Relaxed surfaces of YMoO3 (Pnma)

Miller indices refer to the conventional cell with roughly a = 5.9 Å, b = 8.1 Å, c = 5.5 Å. A slab's termination, or an adsorbate's site, needn't be the most stable one. Unless it was free, the lattice is the bulk crystal's, which may come from another functional.

A (100) slab with H added as an adsorbate (1 H, 8 Mo, 24 O and 8 Y atoms, net moment 1 μB), relaxed in r2SCAN+U with the first 12 atoms held:
41
Lattice="5.4317 0 0 0 7.8515 0 0 0 26.2247" pbc="T T F"
O 0.78 4.108 6.697
O 0.779 7.67 6.697
O 3.137 5.89 7.176
Y 5.401 1.964 7.313
Mo 2.537 3.971 7.587
Mo 2.538 7.807 7.588
Y 5.26 5.89 7.66
O 1.998 1.964 7.968
O 4.359 0.526 8.703
O 4.358 3.397 8.703
O 1.93 4.285 9.451
O 1.93 7.496 9.451
O 4.844 5.88 9.931
Y 2.932 1.96 10.067
Mo 0.09 3.919 10.389
Mo 0.078 7.848 10.394
O 0.781 1.959 10.769
Y 2.748 5.898 10.828
O 3.867 0.502 11.609
O 3.885 3.404 11.606
O 1.193 4.423 12.1
O 1.118 7.356 12.142
Y 5.403 1.94 12.905
O 3.516 5.909 12.927
Mo 2.775 0.022 13.341
Mo 2.817 3.926 13.339
Y 0.248 5.822 13.591
O 2.048 1.98 13.784
O 4.679 3.582 14.28
O 4.399 0.69 14.518
O 1.668 4.51 14.994
O 1.624 7.328 15
O 4.615 5.863 15.581
Y 2.825 1.8 15.956
Mo 5.304 4.005 16.129
Mo 5.352 7.649 16.221
Y 2.649 5.879 16.508
O 0.574 1.935 16.735
O 3.592 3.687 17.01
O 3.492 0.064 17.076
H 0.445 1.896 17.692

A (100) slab with H added as an adsorbate (1 H, 8 Mo, 24 O and 8 Y atoms, net moment 1 μB), relaxed in r2SCAN+U with the first 12 atoms held:
41
Lattice="5.4317 0 0 0 7.8515 0 0 0 26.2247" pbc="T T F"
O 0.78 4.108 6.697
O 0.779 7.67 6.697
O 3.137 5.89 7.176
Y 5.401 1.964 7.313
Mo 2.537 3.971 7.587
Mo 2.538 7.807 7.588
Y 5.26 5.89 7.66
O 1.998 1.964 7.968
O 4.359 0.526 8.703
O 4.358 3.397 8.703
O 1.93 4.285 9.451
O 1.93 7.496 9.451
O 4.836 5.879 9.932
Y 2.93 1.959 10.061
Mo 0.091 3.923 10.389
Mo 0.076 7.842 10.394
O 0.778 1.957 10.769
Y 2.74 5.901 10.837
O 3.854 0.487 11.595
O 3.884 3.403 11.588
O 1.19 4.446 12.104
O 1.101 7.351 12.153
Y 5.417 1.931 12.902
O 3.514 5.909 12.959
Mo 2.779 0.023 13.322
Mo 2.826 3.922 13.314
Y 0.232 5.826 13.639
O 2.089 1.978 13.731
O 4.707 3.629 14.22
O 4.412 0.638 14.463
O 1.707 4.509 14.989
O 1.625 7.343 15.031
O 4.817 5.876 15.771
Y 2.781 1.83 15.955
Mo 5.361 3.835 16.082
Mo 0.014 7.823 16.245
O 0.572 1.866 16.435
Y 2.735 5.869 16.46
O 3.595 3.663 16.945
O 3.676 0.077 17.024
H 0.98 7.037 17.567

A (100) slab with H added as an adsorbate (1 H, 8 Mo, 24 O and 8 Y atoms, net moment 3 μB), relaxed in r2SCAN+U with the first 12 atoms held:
41
Lattice="5.4317 0 0 0 7.8515 0 0 0 26.2247" pbc="T T F"
O 0.78 4.108 6.697
O 0.779 7.67 6.697
O 3.137 5.89 7.176
Y 5.401 1.964 7.313
Mo 2.537 3.971 7.587
Mo 2.538 7.807 7.588
Y 5.26 5.89 7.66
O 1.998 1.964 7.968
O 4.359 0.526 8.703
O 4.358 3.397 8.703
O 1.93 4.285 9.451
O 1.93 7.496 9.451
O 4.836 5.882 9.933
Y 2.931 1.961 10.06
Mo 0.09 3.925 10.387
Mo 0.078 7.845 10.397
O 0.779 1.959 10.768
Y 2.739 5.897 10.838
O 3.862 0.496 11.602
O 3.88 3.411 11.581
O 1.181 4.443 12.104
O 1.109 7.358 12.157
Y 5.42 1.942 12.902
O 3.511 5.912 12.956
Mo 2.789 0.027 13.327
Mo 2.822 3.921 13.312
Y 0.227 5.827 13.64
O 2.089 1.977 13.745
O 4.692 3.634 14.217
O 4.43 0.641 14.468
O 1.701 4.506 14.98
O 1.639 7.343 15.036
O 4.824 5.849 15.761
Y 2.786 1.807 15.977
Mo 5.383 3.797 16.072
Mo 0.026 7.797 16.248
O 0.593 1.872 16.483
Y 2.753 5.829 16.453
O 3.586 3.638 16.924
O 3.732 0.042 17.037
H 1.064 7.085 17.543

A (100) slab with H added as an adsorbate (1 H, 8 Mo, 24 O and 8 Y atoms, net moment 1 μB), relaxed in r2SCAN+U with the first 12 atoms held:
41
Lattice="5.4317 0 0 0 7.8515 0 0 0 26.2247" pbc="T T F"
O 0.78 4.108 6.697
O 0.779 7.67 6.697
O 3.137 5.89 7.176
Y 5.401 1.964 7.313
Mo 2.537 3.971 7.587
Mo 2.538 7.807 7.588
Y 5.26 5.89 7.66
O 1.998 1.964 7.968
O 4.359 0.526 8.703
O 4.358 3.397 8.703
O 1.93 4.285 9.451
O 1.93 7.496 9.451
O 4.836 5.883 9.926
Y 2.924 1.962 10.059
Mo 0.092 3.924 10.39
Mo 0.077 7.842 10.396
O 0.773 1.956 10.774
Y 2.742 5.904 10.834
O 3.85 0.488 11.587
O 3.885 3.407 11.582
O 1.188 4.459 12.102
O 1.087 7.361 12.173
Y 5.388 1.913 12.908
O 3.528 5.897 12.949
Mo 2.789 0.008 13.33
Mo 2.828 3.917 13.294
O 2.069 1.971 13.693
Y 0.236 5.819 13.657
O 4.686 3.62 14.246
O 4.391 0.641 14.511
O 1.702 4.42 14.998
O 1.719 7.311 15.055
O 4.76 5.868 15.738
Y 2.704 1.901 15.883
Mo 5.369 3.816 16.118
Mo 0.065 7.77 16.243
Y 2.743 5.725 16.43
O 0.589 1.939 16.509
O 3.565 3.633 16.97
O 3.543 0.131 17.226
H 3.628 0.337 18.162

A (100) slab (8 Mo, 24 O and 8 Y atoms), relaxed in r2SCAN+U with the first 12 atoms held:
40
Lattice="5.4317 0 0 0 7.8515 0 0 0 26.2247" pbc="T T F"
O 0.78 4.108 6.697
O 0.779 7.67 6.697
O 3.137 5.89 7.176
Y 5.401 1.964 7.313
Mo 2.537 3.971 7.587
Mo 2.538 7.807 7.588
Y 5.26 5.89 7.66
O 1.998 1.964 7.968
O 4.359 0.526 8.703
O 4.358 3.397 8.703
O 1.93 4.285 9.451
O 1.93 7.496 9.451
O 4.836 5.89 9.929
Y 2.937 1.964 10.059
Mo 0.084 3.935 10.394
Mo 0.084 7.845 10.394
O 0.785 1.964 10.771
Y 2.737 5.89 10.838
O 3.866 0.505 11.591
O 3.866 3.422 11.591
O 1.151 4.432 12.129
O 1.151 7.349 12.13
Y 0.021 1.963 12.882
O 3.501 5.889 12.949
Mo 2.8 0.008 13.327
Mo 2.8 3.919 13.326
Y 0.221 5.89 13.662
O 2.121 1.964 13.792
O 4.647 0.357 14.27
O 4.646 3.57 14.267
O 1.642 4.454 15.017
O 1.643 7.324 15.019
O 4.711 5.889 15.751
Mo 5.254 0.043 16.134
Y 2.542 1.963 16.061
Mo 5.251 3.882 16.133
Y 2.684 5.888 16.41
O 0.419 1.964 16.541
O 3.496 0.182 17.022
O 3.495 3.744 17.024
